Relaxed point defects in N5Mg2Li11 (P63/mmc)

Each is one defect in a periodic cell, named by the atoms that it adds and removes. Nearby atoms may have rearranged, and its site needn't be the most stable one. Unless it was free, the lattice is the bulk crystal's, which may come from another functional.

Li in place of one N atom (Li199Mg36N89, charge -1, atomic moments summing to 0.5 μB), relaxed in r2SCAN:
324
Lattice="10.5628 0 0 5.2814 9.1476 0 0 0 30.3915" pbc="T T T"
Li 1.752 1.01 0.542
Li 5.27 1.024 0.538
Li 8.805 1.016 0.521
Li 3.532 4.077 0.506
Li 10.555 4.054 0.531
Li 8.781 7.104 0.534
Li 12.332 7.103 0.547
Li 7.024 4.074 0.567
Li 5.278 7.091 0.563
N 3.516 2.01 1.43
N 10.558 2.027 1.404
N 12.307 5.088 1.427
N 7.017 2.023 1.457
N 5.278 5.076 1.469
N 8.794 5.082 1.456
N 7.04 8.122 1.457
N 10.555 8.121 1.458
N 14.059 8.114 1.454
Mg 5.235 3.042 2.043
Mg 8.79 3.033 2.022
Mg 1.784 3.066 1.987
Mg 10.544 6.093 2.015
Mg 8.801 9.126 2.026
Mg 12.311 9.146 2.023
Mg 15.818 9.135 2.024
Mg 3.499 6.059 2.053
Mg 7.054 6.104 2.076
Li 3.387 1.936 3.442
Li 10.697 2.099 3.353
Li 12.191 5.039 3.443
Li 10.644 8.135 3.448
Li 6.963 2.182 3.461
Li 8.842 4.939 3.471
Li 5.35 5.087 3.473
Li 14.112 7.995 3.457
Li 6.95 8.249 3.464
Li 8.707 0.966 3.893
Li 8.797 7.108 4.079
N 1.808 3.075 4.234
Li 3.512 4.062 4.153
N 8.736 2.997 4.258
N 15.763 9.117 4.255
Li 5.297 1.033 4.366
N 5.265 3.082 4.395
N 3.518 6.06 4.388
N 7.072 6.113 4.426
N 10.547 6.114 4.417
Li 5.28 7.105 4.44
Li 12.334 7.097 4.428
N 8.805 9.127 4.397
N 12.303 9.125 4.405
Li 7.048 4.086 4.492
Li 1.687 1.024 4.616
Li 10.537 3.976 4.632
Li 10.08 1.779 5.246
Li 3.71 2.204 5.515
Li 12.446 5.014 5.531
Li 7.278 7.901 5.549
Li 10.356 8.117 5.488
Li 14.096 8.484 5.528
Li 7.316 1.81 5.552
Li 5.062 5.035 5.554
Li 8.862 5.411 5.569
Li 1.751 2.892 6.218
Li 3.472 0.179 6.447
Li 5.479 8.959 6.402
Li 5.559 3.072 6.501
Li 8.656 3.32 6.457
Li 10.799 6.216 6.479
Li 13.979 6.338 6.463
Li 12.154 8.95 6.494
Li 6.936 5.919 6.568
Li 3.516 4.076 7.388
Li 8.661 0.919 7.529
Li 10.619 2.099 7.481
Li 8.79 7.144 7.457
Li 5.274 1.045 7.584
N 3.516 2.043 7.571
Li 10.537 4.365 7.587
N 5.273 5.035 7.6
N 8.724 5.188 7.648
N 12.375 5.188 7.612
Li 5.281 7.055 7.594
N 7.056 8.057 7.608
N 10.564 8.134 7.604
N 14.071 8.086 7.614
Li 1.915 0.857 7.681
N 7.011 2.054 7.668
Li 7.038 4.081 7.812
Li 12.334 7.153 7.763
Li 3.632 5.917 8.647
Li 7.046 0.211 8.747
Li 5.014 3.041 8.694
Li 12.454 3.339 8.74
Li 10.32 6.184 8.73
Li 7.135 6.323 8.725
Li 8.999 8.957 8.72
Li 15.653 8.954 8.773
Li 8.835 2.95 8.921
Li 5.499 5.014 9.642
Li 3.231 1.82 9.651
Li 6.874 2.257 9.688
Li 8.619 5.035 9.694
Li 12.273 5.445 9.652
Li 13.826 7.92 9.651
Li 10.793 8.076 9.709
Li 7.042 8.429 9.678
Li 11.007 1.781 9.91
Li 10.571 3.986 10.546
Li 8.849 1.036 10.597
Li 3.502 4.082 10.71
Li 5.262 7.106 10.736
Li 5.259 1.039 10.791
N 5.289 3.085 10.816
N 7.032 6.075 10.818
N 10.576 6.115 10.793
N 14.041 6.116 10.786
Li 8.785 7.104 10.782
N 8.807 9.139 10.799
N 12.319 9.128 10.802
N 1.803 2.989 10.913
N 8.74 3.088 10.942
N 5.344 9.128 10.908
Li 7.032 4.075 11.069
Li 12.32 7.112 11.153
Li 1.82 0.968 11.294
Li 3.593 2.157 11.731
Li 12.264 4.937 11.727
Li 5.199 5.104 11.724
Li 6.992 7.999 11.743
Li 10.475 8.165 11.746
Li 14.171 8.24 11.728
Li 7.146 1.944 11.752
Li 10.433 2.13 11.828
Li 8.942 5.035 11.758
Mg 5.312 3.047 13.146
Mg 7.055 6.063 13.142
Mg 14.062 6.105 13.123
Mg 0.01 0 13.168
Mg 3.52 0.002 13.172
Mg 1.768 3.033 13.176
Mg 8.766 3.066 13.206
Mg 10.573 6.102 13.179
Mg 12.319 9.134 13.169
N 3.535 2.027 13.738
N 5.277 5.081 13.728
N 12.323 5.081 13.737
N 7.052 8.121 13.738
N 10.564 8.128 13.734
N 14.079 8.127 13.734
N 7.037 2.017 13.762
N 10.558 2.033 13.78
N 8.812 5.09 13.766
Li 3.542 4.076 14.634
Li 5.286 7.098 14.629
Li 1.758 1.016 14.675
Li 5.292 1.03 14.654
Li 8.811 1.015 14.656
Li 7.025 4.079 14.688
Li 10.57 4.06 14.659
Li 8.793 7.104 14.651
Li 12.344 7.11 14.663
Li 3.527 2.037 15.772
Li 7.047 2.023 15.787
Li 10.559 2.033 15.794
Li 5.268 5.091 15.781
Li 8.812 5.082 15.787
Li 12.332 5.075 15.774
Li 7.039 8.12 15.775
Li 10.563 8.128 15.771
Li 14.096 8.125 15.772
N 1.767 1.017 16.723
N 5.289 1.016 16.719
N 8.809 1.017 16.724
N 3.527 4.069 16.712
N 7.046 4.067 16.726
N 10.57 4.066 16.725
N 5.287 7.114 16.711
N 8.809 7.116 16.719
N 12.329 7.114 16.718
Mg 0.007 0 17.27
Mg 3.528 0.003 17.264
Mg 1.77 3.05 17.269
Mg 5.287 3.05 17.268
Mg 8.808 3.053 17.277
Mg 3.524 6.103 17.272
Mg 7.05 6.099 17.27
Mg 10.572 6.1 17.268
Mg 12.332 9.145 17.266
Li 1.766 1.014 18.689
Li 5.294 1.015 18.686
Li 8.806 1.019 18.69
Li 3.528 4.073 18.685
Li 7.04 4.065 18.692
Li 10.578 4.069 18.689
Li 5.292 7.114 18.685
Li 8.81 7.124 18.686
Li 12.325 7.115 18.689
N 0.006 0 19.649
N 7.048 0 19.65
Li 3.531 2.036 19.601
Li 7.05 2.036 19.62
Li 10.572 2.037 19.612
N 1.769 3.051 19.648
N 5.286 3.052 19.649
Li 5.29 5.087 19.617
Li 8.811 5.087 19.599
Li 12.333 5.087 19.622
N 3.528 6.101 19.645
N 7.048 6.1 19.649
N 10.569 6.101 19.65
Li 7.052 8.135 19.619
Li 10.571 8.136 19.617
Li 14.093 8.134 19.605
N 3.528 0.002 19.651
N 8.809 3.052 19.651
Li 1.774 1.026 20.768
Li 5.274 1.02 20.768
Li 8.813 1.01 20.769
Li 3.531 4.054 20.766
Li 7.057 4.077 20.77
Li 10.555 4.069 20.768
Li 5.28 7.121 20.767
Li 8.811 7.106 20.767
Li 12.333 7.127 20.769
Li 0.017 0.004 21.705
Li 7.041 0.012 21.704
Li 8.804 3.04 21.706
Li 5.299 3.053 21.705
Li 12.321 3.06 21.703
Li 3.524 6.09 21.701
Li 7.041 6.11 21.707
Li 10.578 6.102 21.704
Li 8.804 9.138 21.705
N 1.765 1.019 22.791
N 5.286 1.019 22.791
N 8.807 1.019 22.791
Li 3.522 2.032 22.782
Li 7.043 2.032 22.804
Li 10.564 2.032 22.794
N 3.526 4.068 22.789
N 7.047 4.068 22.793
N 10.568 4.067 22.79
Li 5.283 5.081 22.794
Li 8.804 5.081 22.784
Li 12.325 5.081 22.8
N 5.286 7.117 22.791
N 8.807 7.117 22.79
N 12.328 7.116 22.79
Li 7.043 8.13 22.804
Li 10.564 8.13 22.794
Li 14.085 8.13 22.782
Li 3.53 0.012 23.881
Li 10.555 0.002 23.881
Li 1.768 3.041 23.878
Li 5.273 3.05 23.881
Li 8.812 3.06 23.881
Li 3.529 6.109 23.878
Li 7.05 6.088 23.884
Li 10.557 6.098 23.879
Li 12.332 9.137 23.88
Li 1.759 1.011 24.817
Li 5.296 1.017 24.817
Li 8.798 1.026 24.817
Li 3.515 4.075 24.816
Li 7.041 4.053 24.82
Li 10.579 4.067 24.816
Li 5.291 7.117 24.818
Li 8.803 7.126 24.816
Li 12.321 7.106 24.817
N 1.761 3.049 25.93
N 5.283 3.049 25.933
N 8.801 3.048 25.933
N 3.522 6.097 25.932
N 7.042 6.098 25.936
N 10.563 6.098 25.93
N 5.282 9.145 25.933
N 8.803 9.145 25.931
N 12.323 9.147 25.93
Li 3.525 2.034 25.967
Li 7.044 2.034 25.984
Li 10.566 2.033 25.976
Li 5.286 5.083 25.97
Li 8.805 5.084 25.964
Li 12.326 5.085 25.986
Li 7.045 8.132 25.98
Li 10.567 8.133 25.971
Li 14.087 8.132 25.965
Li 1.764 1.015 26.896
Li 5.276 1.011 26.898
Li 8.801 1.01 26.897
Li 3.527 4.062 26.893
Li 7.043 4.069 26.901
Li 10.553 4.064 26.894
Li 5.277 7.11 26.899
Li 8.804 7.112 26.895
Li 12.324 7.121 26.898
Mg 7.04 0 28.326
Mg 1.76 3.05 28.311
Mg 5.28 3.046 28.318
Mg 8.798 3.046 28.32
Mg 3.519 6.095 28.318
Mg 7.043 6.099 28.317
Mg 10.559 6.097 28.316
Mg 5.28 9.143 28.316
Mg 8.799 9.141 28.321
N 1.758 1.013 28.859
N 5.277 1.013 28.865
N 8.8 1.013 28.86
N 3.52 4.063 28.858
N 7.038 4.065 28.873
N 10.559 4.064 28.857
N 5.28 7.109 28.872
N 8.8 7.111 28.864
N 12.319 7.112 28.864
Li 3.51 2.021 29.799
Li 7.029 2.036 29.816
Li 10.563 2.025 29.79
Li 5.291 5.082 29.807
Li 8.789 5.074 29.812
Li 12.307 5.083 29.799
Li 7.026 8.122 29.815
Li 10.559 8.121 29.816
Li 14.081 8.117 29.813

Mg in place of one N atom (Li198Mg37N89, charge +1, atomic moments summing to 0.8 μB), loosely relaxed in r2SCAN:
324
Lattice="10.5628 0 0 5.2814 9.1476 0 0 0 30.3915" pbc="T T T"
Li 5.299 0.795 0.411
Li 3.336 4.185 0.41
Li 7.223 4.177 0.402
Li 1.831 1.059 0.458
Li 8.732 1.064 0.464
Li 10.551 4.018 0.502
Li 5.289 7.032 0.465
Li 8.751 7.128 0.506
Li 12.371 7.145 0.516
N 3.511 2.028 1.399
N 7.038 2.026 1.387
N 10.554 2.07 1.411
Mg 5.278 3.045 1.365
N 5.274 5.079 1.385
N 8.802 5.085 1.413
N 12.318 5.083 1.432
N 7.072 8.105 1.411
N 10.561 8.125 1.435
N 14.055 8.115 1.425
Mg 0.002 0 1.802
Mg 3.53 0.009 1.995
Mg 7.027 0.02 2.015
Mg 1.769 3.053 1.994
Mg 8.765 3.058 2.008
Mg 3.531 6.073 2.011
Mg 7.026 6.061 2.015
Mg 10.558 6.092 1.953
Li 6.695 2.233 3.328
Li 3.881 2.252 3.32
Li 5.262 4.682 3.329
Li 10.525 2.261 3.415
Li 8.797 5.079 3.428
Li 12.308 5.094 3.439
Li 7.217 7.985 3.411
Li 13.871 7.999 3.409
Li 10.567 8.098 3.439
Li 2.099 1.22 4.218
Li 8.459 1.261 4.335
Li 5.313 6.694 4.336
N 12.286 3.119 4.436
N 8.795 3.17 4.394
Li 10.545 4.146 4.411
N 7.141 6.037 4.4
N 14.007 6.071 4.409
Li 8.862 7.06 4.413
Li 12.256 7.071 4.442
N 8.835 9.082 4.438
N 12.273 9.09 4.411
Li 5.269 0.943 4.506
Li 3.45 4.089 4.523
Li 7.092 4.098 4.471
N 10.567 6.103 4.475
N 5.266 3.04 4.611
Mg 15.811 9.128 4.629
Li 8.84 5.105 5.537
Li 3.623 2.08 5.601
Li 6.88 2.143 5.614
Li 5.301 4.893 5.613
Li 12.242 5.1 5.576
Li 10.541 8.054 5.58
Li 10.549 2.261 5.729
Li 7.225 7.992 5.723
Li 13.899 8.009 5.768
Li 6.941 0.084 6.543
Li 8.686 3.113 6.541
Li 3.541 5.952 6.548
Li 7.04 5.965 6.55
Li 3.581 0.059 6.58
Li 1.858 3.078 6.579
Li 10.544 6.088 6.591
Li 5.243 3.032 6.731
Li 0.018 0.004 7.03
Li 8.794 1.034 7.558
N 3.53 2.037 7.639
N 7.02 2.037 7.631
N 5.275 5.058 7.633
N 8.792 5.075 7.597
N 12.327 5.077 7.613
Li 5.29 7.099 7.562
Li 12.321 7.113 7.65
N 10.561 8.134 7.614
Li 1.785 1.032 7.662
N 10.574 2.067 7.749
Li 7.035 4.061 7.749
Li 10.562 4.071 7.651
Li 8.808 7.109 7.653
N 7.079 8.123 7.74
Li 5.277 1.013 7.751
Li 3.517 4.062 7.765
N 14.068 8.124 7.759
Li 8.863 3.009 8.731
Li 7.039 6.169 8.737
Li 14.093 6.168 8.731
Li 12.385 9.123 8.725
Li 5.287 3.047 8.849
Li 12.251 3.042 8.761
Li 10.563 6.097 8.761
Li 8.766 9.091 8.762
Li 15.779 9.127 8.997
Li 3.462 2 9.685
Li 7.104 1.994 9.682
Li 5.279 5.148 9.682
Li 8.783 5.064 9.66
Li 12.344 5.101 9.676
Li 7.065 8.118 9.745
Li 10.595 8.138 9.675
Li 10.559 2.075 9.752
Li 13.996 8.085 9.765
N 3.516 0 10.806
Li 5.275 1.017 10.834
N 5.277 3.048 10.835
N 8.798 3.044 10.789
N 12.319 3.047 10.807
Li 3.519 4.059 10.839
Li 7.032 4.059 10.835
N 7.034 6.098 10.791
N 10.557 6.097 10.788
N 14.077 6.098 10.795
Li 8.803 7.105 10.845
N 12.32 9.143 10.792
Li 1.754 1.013 10.898
Li 8.794 1.011 10.898
Li 10.555 4.074 10.856
Li 5.272 7.11 10.892
Li 12.3 7.101 10.9
N 15.84 9.146 10.923
Li 3.538 2.042 11.774
Li 7.012 2.046 11.77
Li 10.56 2.02 11.802
Li 5.279 5.055 11.771
Li 8.786 5.078 11.757
Li 12.328 5.057 11.764
Li 7.03 8.133 11.8
Li 10.539 8.148 11.764
Li 14.099 8.138 11.805
Mg 3.516 0 13.197
Mg 1.758 3.046 13.197
Mg 5.275 3.046 13.2
Mg 8.794 3.049 13.192
Mg 7.036 6.094 13.194
Mg 10.557 6.095 13.181
Mg 14.078 6.092 13.193
Mg 12.314 9.146 13.191
Mg 15.841 9.146 13.203
N 3.516 2.031 13.746
N 7.037 2.03 13.741
N 5.276 5.081 13.742
N 8.797 5.08 13.731
N 12.318 5.08 13.733
N 10.557 8.128 13.733
N 10.556 2.037 13.755
N 7.042 8.125 13.756
N 14.073 8.126 13.753
Li 1.761 1.019 14.682
Li 5.28 1.016 14.675
Li 8.797 1.019 14.677
Li 3.518 4.067 14.676
Li 7.042 4.068 14.674
Li 10.561 4.064 14.669
Li 5.28 7.113 14.679
Li 8.798 7.117 14.669
Li 12.323 7.118 14.669
Li 3.519 2.033 15.792
Li 7.037 2.033 15.79
Li 10.557 2.035 15.794
Li 5.278 5.08 15.79
Li 8.802 5.083 15.785
Li 12.314 5.084 15.785
Li 7.04 8.128 15.794
Li 10.558 8.125 15.785
Li 14.077 8.13 15.792
N 1.761 1.02 16.716
N 5.281 1.02 16.712
N 8.801 1.02 16.715
N 3.521 4.068 16.712
N 7.041 4.068 16.711
N 10.562 4.07 16.711
N 5.281 7.117 16.715
N 8.803 7.117 16.712
N 12.322 7.117 16.712
Mg 3.523 0.003 17.272
Mg 7.041 0.004 17.272
Mg 10.563 0.004 17.273
Mg 5.282 3.053 17.274
Mg 8.802 3.054 17.272
Mg 12.324 3.054 17.271
Mg 7.043 6.101 17.272
Mg 10.563 6.102 17.274
Mg 14.083 6.101 17.272
Li 1.762 1.021 18.68
Li 5.281 1.02 18.679
Li 8.8 1.02 18.68
Li 3.521 4.068 18.679
Li 7.041 4.068 18.679
Li 10.563 4.069 18.678
Li 5.281 7.116 18.68
Li 8.802 7.118 18.678
Li 12.323 7.118 18.678
N 3.522 0.003 19.636
N 7.042 0.003 19.637
N 10.563 0.003 19.64
Li 3.524 2.039 19.596
Li 7.045 2.039 19.596
Li 10.566 2.038 19.592
N 5.282 3.053 19.635
N 8.802 3.053 19.636
N 12.323 3.053 19.636
Li 5.285 5.088 19.596
Li 8.806 5.088 19.593
Li 12.326 5.088 19.593
N 7.043 6.102 19.636
N 10.563 6.102 19.633
N 14.083 6.102 19.637
Li 7.044 8.138 19.592
Li 10.566 8.137 19.593
Li 14.087 8.138 19.593
Li 10.565 4.068 20.748
Li 8.802 7.12 20.749
Li 12.327 7.12 20.749
Li 1.759 1.019 20.752
Li 5.284 1.018 20.751
Li 8.806 1.019 20.751
Li 3.52 4.072 20.751
Li 7.046 4.071 20.751
Li 5.282 7.122 20.751
Li 3.52 0.003 21.679
Li 7.045 0.002 21.68
Li 10.563 0.004 21.683
Li 5.283 3.053 21.676
Li 8.805 3.052 21.678
Li 12.323 3.052 21.679
Li 7.043 6.104 21.678
Li 10.564 6.102 21.672
Li 14.085 6.104 21.68
N 1.763 1.021 22.778
N 5.284 1.021 22.777
N 8.804 1.021 22.778
Li 3.52 2.034 22.76
Li 7.041 2.034 22.76
Li 10.562 2.034 22.764
N 3.524 4.07 22.777
N 7.044 4.069 22.775
N 10.565 4.07 22.772
Li 5.28 5.083 22.76
Li 8.801 5.083 22.757
Li 12.323 5.083 22.758
N 5.284 7.119 22.778
N 8.805 7.119 22.772
N 12.325 7.119 22.773
Li 7.041 8.133 22.763
Li 10.562 8.133 22.758
Li 14.083 8.133 22.765
Li 3.524 0.004 23.846
Li 7.042 0.005 23.847
Li 1.764 3.054 23.846
Li 5.284 3.053 23.843
Li 8.803 3.054 23.846
Li 3.523 6.101 23.847
Li 7.044 6.101 23.846
Li 10.565 6.102 23.835
Li 0.003 0.004 23.85
Li 1.77 1.025 24.782
Li 5.282 1.026 24.779
Li 8.8 1.025 24.782
Li 3.527 4.066 24.779
Li 7.041 4.068 24.777
Li 10.565 4.075 24.772
Li 5.285 7.113 24.782
Li 8.809 7.116 24.772
Li 12.32 7.116 24.774
N 0.002 0.003 25.92
N 3.523 0.002 25.92
N 7.044 0.001 25.921
Li 3.528 2.04 25.938
Li 7.045 2.04 25.937
Li 10.568 2.026 25.919
N 5.283 3.053 25.917
N 8.807 3.053 25.918
N 12.323 3.053 25.92
Li 5.286 5.087 25.937
Li 8.813 5.091 25.927
Li 12.323 5.092 25.925
N 7.045 6.104 25.918
N 10.565 6.103 25.904
N 14.084 6.104 25.921
Li 7.036 8.144 25.919
Li 10.568 8.132 25.924
Li 14.098 8.143 25.918
Li 10.567 4.026 26.84
Li 3.503 4.081 26.85
Li 7.062 4.08 26.847
Li 8.768 7.141 26.84
Li 12.363 7.141 26.843
Li 1.772 1.025 26.86
Li 5.284 0.997 26.85
Li 8.794 1.022 26.86
Li 5.281 7.109 26.86
Mg 0.002 0.003 28.24
Mg 5.283 3.053 28.206
Mg 10.565 6.102 28.152
Mg 8.807 3.062 28.261
Mg 12.324 3.062 28.268
Mg 7.052 6.1 28.261
Mg 14.077 6.101 28.268
Mg 8.812 9.146 28.268
Mg 12.32 9.144 28.271
N 1.762 1.019 28.836
N 5.284 1.03 28.83
N 8.804 1.021 28.837
N 3.532 4.064 28.828
N 7.035 4.063 28.822
N 10.564 4.088 28.823
N 5.284 7.116 28.837
N 8.82 7.108 28.824
N 12.308 7.108 28.831
Li 3.538 2.041 29.708
Li 7.023 2.045 29.704
Li 10.559 2.013 29.744
Li 5.278 5.061 29.703
Li 8.918 5.15 29.715
Li 12.195 5.155 29.728
Li 10.558 7.982 29.728
Li 7.023 8.14 29.744
Li 14.103 8.141 29.752

Mg in place of one N atom (Li198Mg37N89, charge +3), loosely relaxed in r2SCAN:
324
Lattice="10.5628 0 0 5.2814 9.1476 0 0 0 30.3915" pbc="T T T"
Li 1.924 0.978 0.508
Li 8.632 0.98 0.503
Li 3.601 4.048 0.496
Li 6.966 4.053 0.497
Li 5.282 1.036 0.63
Mg 10.56 4.037 0.625
Li 5.286 7.022 0.569
Li 8.637 7.221 0.557
Li 12.476 7.231 0.553
N 3.568 1.99 1.511
N 6.99 1.993 1.51
N 5.28 5.072 1.484
N 8.883 5.053 1.483
N 12.24 5.052 1.485
N 7.045 8.11 1.49
N 10.561 8.071 1.452
N 14.076 8.112 1.492
Mg 5.279 3.079 2.103
Mg 3.503 6.056 2.097
Mg 7.057 6.056 2.1
Mg 5.279 9.024 2.121
Mg 8.8 9.104 2.112
Mg 12.32 9.105 2.114
Mg 1.999 3.067 2.239
Mg 8.557 3.07 2.237
Mg 10.559 6.173 2.3
Li 5.28 5.16 3.514
Li 6.999 8.049 3.515
Li 14.125 8.048 3.516
Li 3.759 1.886 3.557
Li 6.803 1.891 3.557
Li 10.561 2.164 3.562
Li 8.853 5.046 3.566
Li 12.269 5.046 3.565
Li 10.559 8.311 3.567
Li 1.771 1.01 4.28
Li 8.785 1.01 4.278
N 10.563 0.004 4.373
N 1.761 3.047 4.403
N 5.279 3.021 4.436
N 8.798 3.048 4.399
Li 3.537 4.029 4.407
Li 7.017 4.03 4.406
N 7.057 6.068 4.389
N 14.065 6.07 4.39
Li 8.8 7.115 4.413
Li 12.316 7.115 4.408
N 8.809 9.133 4.423
N 12.313 9.134 4.423
N 10.561 6.095 4.452
Li 10.558 4.067 4.62
Li 5.277 7.102 4.578
Li 5.277 0.981 4.799
Li 10.563 1.777 5.613
Li 3.303 2.098 5.623
Li 7.254 2.095 5.621
Li 5.279 4.879 5.614
Li 8.624 5.171 5.635
Li 12.494 5.171 5.633
Li 10.563 7.883 5.648
Li 7.194 8.275 5.604
Li 13.921 8.272 5.605
Li 3.679 0.069 6.603
Li 6.879 0.072 6.605
Li 5.28 2.833 6.57
Li 9.005 3.138 6.58
Li 12.116 3.142 6.581
Li 10.56 5.853 6.598
Li 3.705 6.215 6.556
Li 6.852 6.218 6.557
Li 5.277 8.922 6.599
Li 3.523 4.054 7.53
Li 7.041 4.054 7.527
Li 1.76 1.012 7.559
Li 8.803 1.012 7.563
N 3.531 2.008 7.592
N 7.027 2.009 7.589
N 10.559 2.029 7.58
N 5.278 5.089 7.584
N 8.815 5.051 7.597
N 12.305 5.053 7.596
Li 8.799 7.096 7.56
Li 12.327 7.096 7.557
N 7.027 8.118 7.578
N 10.559 8.13 7.607
N 14.091 8.116 7.579
Li 5.283 1.008 7.842
Li 5.283 7.102 7.848
Li 10.565 4.05 7.871
Li 1.971 2.931 8.749
Li 8.587 2.937 8.745
Li 5.279 3.266 8.741
Li 7.229 5.947 8.737
Li 13.892 5.953 8.735
Li 10.562 0.214 8.753
Li 10.561 6.318 8.759
Li 8.606 9.023 8.756
Li 12.514 9.017 8.759
Li 3.749 1.89 9.675
Li 6.812 1.891 9.675
Li 10.557 2.278 9.667
Li 9.021 4.94 9.68
Li 12.103 4.942 9.68
Li 5.277 5.325 9.675
Li 6.818 7.976 9.669
Li 14.306 7.976 9.669
Li 10.557 8.385 9.679
Li 1.757 0.997 10.721
Li 8.797 0.997 10.722
Li 3.515 4.047 10.729
Li 7.038 4.046 10.729
Li 8.798 7.098 10.727
Li 12.318 7.097 10.726
N 5.28 3.008 10.757
N 8.822 3.045 10.756
N 12.298 3.047 10.757
N 3.539 6.095 10.751
N 7.017 6.096 10.752
N 10.561 6.055 10.765
N 5.28 9.104 10.754
N 8.823 9.145 10.763
N 12.297 9.147 10.764
Li 5.275 1 11.118
Li 10.556 4.044 11.11
Li 5.275 7.096 11.11
Li 10.563 1.912 11.728
Li 3.427 2.066 11.734
Li 7.128 2.064 11.733
Li 5.281 4.962 11.731
Li 8.714 5.121 11.735
Li 12.404 5.119 11.736
Li 10.563 8.012 11.734
Li 7.127 8.166 11.731
Li 13.991 8.168 11.731
Mg 5.278 3.021 13.177
Mg 8.811 3.039 13.174
Mg 12.308 3.039 13.175
Mg 3.529 6.087 13.179
Mg 7.027 6.088 13.179
Mg 10.56 6.072 13.177
Mg 5.278 9.121 13.177
Mg 8.809 9.137 13.176
Mg 12.309 9.136 13.177
N 3.518 2.019 13.708
N 7.041 2.018 13.709
N 10.56 2.017 13.703
N 5.279 5.066 13.703
N 8.8 5.068 13.709
N 12.321 5.067 13.71
N 7.039 8.116 13.708
N 10.56 8.116 13.706
N 14.082 8.116 13.707
Li 1.768 1.001 14.644
Li 8.798 1.003 14.644
Li 3.513 4.049 14.645
Li 7.052 4.048 14.644
Li 8.798 7.1 14.646
Li 12.33 7.099 14.645
Li 5.282 1.011 14.675
Li 10.563 4.062 14.675
Li 5.282 7.111 14.676
Li 3.514 2.023 15.78
Li 7.046 2.022 15.78
Li 10.562 2.013 15.751
Li 5.281 5.058 15.751
Li 8.796 5.073 15.78
Li 12.326 5.072 15.78
Li 7.047 8.121 15.779
Li 10.562 8.109 15.752
Li 14.075 8.122 15.778
N 1.765 1.005 16.698
N 5.284 1.009 16.706
N 8.803 1.005 16.698
N 3.522 4.054 16.699
N 7.047 4.054 16.699
N 10.565 4.058 16.705
N 5.284 7.107 16.705
N 8.803 7.104 16.699
N 12.328 7.104 16.699
Mg 0.004 0.004 17.249
Mg 8.818 3.032 17.25
Mg 3.537 6.082 17.249
Mg 8.818 9.132 17.25
Mg 1.752 3.032 17.251
Mg 5.285 3.052 17.252
Mg 7.034 6.082 17.25
Mg 10.566 6.102 17.253
Mg 12.315 9.132 17.251
Li 1.845 0.957 18.678
Li 8.725 0.961 18.678
Li 5.284 1.099 18.683
Li 3.444 4.009 18.68
Li 7.126 4.005 18.68
Li 10.566 4.149 18.683
Li 8.726 7.06 18.679
Li 12.407 7.055 18.678
Li 5.284 7.201 18.681
Li 10.57 2.025 19.333
Li 5.288 5.076 19.332
Li 10.57 8.123 19.338
N 10.566 0.013 19.642
N 8.826 3.026 19.642
N 12.306 3.027 19.643
N 5.284 3.063 19.644
N 3.544 6.076 19.644
N 7.026 6.078 19.644
N 10.566 6.112 19.64
N 8.826 9.125 19.643
N 12.307 9.126 19.644
Li 3.526 2.025 19.683
Li 7.048 2.025 19.685
Li 8.808 5.074 19.682
Li 12.329 5.073 19.684
Li 7.048 8.123 19.683
Li 14.089 8.124 19.681
Li 5.284 0.77 20.744
Li 1.559 1.125 20.74
Li 9.01 1.119 20.74
Li 10.565 3.816 20.745
Li 3.728 4.176 20.744
Li 6.84 4.181 20.744
Li 5.283 6.869 20.739
Li 9.003 7.219 20.74
Li 12.13 7.224 20.74
Li 3.34 0.092 21.672
Li 7.224 0.095 21.675
Li 5.288 2.829 21.669
Li 1.947 3.138 21.67
Li 8.617 3.135 21.667
Li 10.571 5.879 21.662
Li 7.217 6.203 21.674
Li 13.911 6.2 21.673
Li 5.288 8.928 21.67
Li 10.562 2.026 22.571
Li 5.281 5.07 22.575
Li 10.562 8.116 22.563
N 1.751 1.02 22.805
N 5.286 0.989 22.813
N 8.818 1.021 22.807
N 10.568 4.047 22.812
N 3.536 4.062 22.813
N 7.033 4.062 22.811
Li 8.8 5.07 22.848
N 5.286 7.089 22.803
N 8.817 7.115 22.807
N 12.314 7.115 22.806
Li 3.523 2.018 22.858
Li 7.04 2.018 22.862
Li 12.326 5.07 22.853
Li 7.043 8.123 22.865
Li 14.082 8.123 22.861
Li 10.562 0.204 23.834
Li 12.154 2.948 23.836
Li 8.981 2.953 23.834
Li 5.282 3.242 23.831
Li 3.696 5.985 23.844
Li 6.877 5.982 23.843
Li 10.562 6.287 23.823
Li 8.997 9.032 23.842
Li 12.138 9.03 23.844
Li 1.947 0.914 24.78
Li 8.618 0.925 24.781
Li 5.287 1.214 24.799
Li 3.37 3.941 24.793
Li 7.198 3.934 24.792
Li 10.569 4.262 24.795
Li 8.651 7.001 24.785
Li 12.478 6.994 24.783
Li 5.289 7.309 24.771
Li 10.567 2.003 25.744
Li 5.286 5.074 25.776
Li 10.568 8.129 25.804
N 1.76 3.039 26
N 8.806 3.038 25.998
N 5.283 3.05 25.971
Li 8.811 5.067 26.02
Li 12.325 5.068 26.026
N 7.054 6.105 25.992
N 10.565 6.084 25.959
N 14.075 6.104 25.991
Li 7.038 8.136 26.003
Li 14.097 8.136 25.994
N 5.285 9.134 25.958
N 8.797 9.14 25.997
N 12.332 9.141 25.998
Li 3.534 2.031 26.055
Li 7.038 2.032 26.062
Li 5.282 6.98 26.843
Li 5.283 0.908 26.891
Li 1.685 1.076 26.858
Li 8.879 1.071 26.858
Li 10.563 3.847 26.882
Li 3.591 4.133 26.87
Li 6.974 4.136 26.87
Li 8.843 7.172 26.86
Li 12.289 7.177 26.858
Mg 10.568 6.045 28.099
Mg 5.283 3.049 28.24
Mg 5.283 9.077 28.171
Mg 3.48 0.002 28.267
Mg 7.085 0.001 28.274
Mg 1.822 3.045 28.291
Mg 8.746 3.045 28.29
Mg 7.057 6.129 28.265
Mg 14.074 6.128 28.265
N 1.734 1 28.882
N 5.282 1.033 28.891
N 8.83 0.999 28.881
N 3.534 4.083 28.882
N 7.032 4.083 28.882
N 5.284 7.11 28.877
N 8.877 7.076 28.93
N 12.255 7.077 28.926
N 10.565 4.056 28.953
Li 10.561 1.876 29.547
Li 5.279 5.089 29.723
Li 8.671 5.099 29.738
Li 12.455 5.1 29.744
Li 10.555 8.373 29.698
Li 3.605 2.028 29.792
Li 6.948 2.034 29.792
Li 6.907 8.161 29.8
Li 14.215 8.156 29.801
Li 10.554 6.503 30.333
